Relaxed crystal structures

MoB2S4 (P-6), relaxed in r2SCAN+rVV10:
{"group": "P-6", "cell": {"a": 8.19, "c": 13.607}, "sites": [["Mo", "1a", 0, 0, 0], ["Mo", "3j", 0.1433, 0.4288, 0], ["Mo", "3j", 0.4282, 0.285, 0], ["S", "2h", "1/3", "2/3", 0.1165], ["S", "6l", 0.4767, 0.0947, 0.116], ["S", "6l", 0.7624, 0.9527, 0.1164], ["S", "2g", 0, 0, 0.3748], ["S", "6l", 0.4282, 0.1432, 0.3755], ["S", "6l", 0.2859, 0.429, 0.375], ["B", "2h", "1/3", "2/3", 0.4366], ["B", "6l", 0.7621, 0.8099, 0.4366], ["B", "6l", 0.6185, 0.0948, 0.4366]]}

MoB2S4 (R3), relaxed in r2SCAN+rVV10:
{"group": "R3", "cell": {"a": 8.191, "c": 40.82}, "sites": [["Mo", "3a", 0, 0, 0], ["Mo", "9b", 0.1431, 0.4284, 0.0001], ["Mo", "9b", 0.4286, 0.2856, 0.0001], ["S", "3a", 0, 0, 0.3723], ["S", "3a", 0, 0, 0.2949], ["S", "9b", 0.4765, 0.095, 0.0388], ["S", "9b", 0.4757, 0.095, 0.9613], ["S", "9b", 0.7626, 0.9529, 0.0389], ["S", "9b", 0.7618, 0.9528, 0.9613], ["S", "3a", 0, 0, 0.125], ["S", "3a", 0, 0, 0.2081], ["S", "9b", 0.4284, 0.1432, 0.1252], ["S", "9b", 0.4285, 0.1425, 0.2084], ["S", "9b", 0.2861, 0.4291, 0.1251], ["S", "9b", 0.2861, 0.4285, 0.2084], ["B", "3a", 0, 0, 0.479], ["B", "3a", 0, 0, 0.5213], ["B", "9b", 0.7618, 0.8096, 0.1455], ["B", "9b", 0.7616, 0.8096, 0.1878], ["B", "9b", 0.6189, 0.0951, 0.1457], ["B", "9b", 0.619, 0.0952, 0.1879]]}

WB2S4 (P-6), relaxed in r2SCAN+rVV10:
{"group": "P-6", "cell": {"a": 8.194, "c": 13.632}, "sites": [["W", "1a", 0, 0, 0], ["W", "3j", 0.1432, 0.4287, 0], ["W", "3j", 0.4282, 0.2851, 0], ["S", "2h", "1/3", "2/3", 0.1168], ["S", "6l", 0.4766, 0.0948, 0.1163], ["S", "6l", 0.7623, 0.9526, 0.1167], ["S", "2g", 0, 0, 0.375], ["S", "6l", 0.4282, 0.1432, 0.3757], ["S", "6l", 0.2859, 0.429, 0.3752], ["B", "2h", "1/3", "2/3", 0.4367], ["B", "6l", 0.7621, 0.8099, 0.4367], ["B", "6l", 0.6185, 0.0948, 0.4368]]}

WB2S4 (P-6m2), relaxed in r2SCAN+rVV10:
{"group": "P-6m2", "cell": {"a": 3.096, "c": 14.199}, "sites": [["W", "1a", 0, 0, 0], ["S", "2h", "1/3", "2/3", 0.1119], ["S", "2h", "1/3", "2/3", 0.3803], ["B", "2g", 0, 0, 0.4393]]}
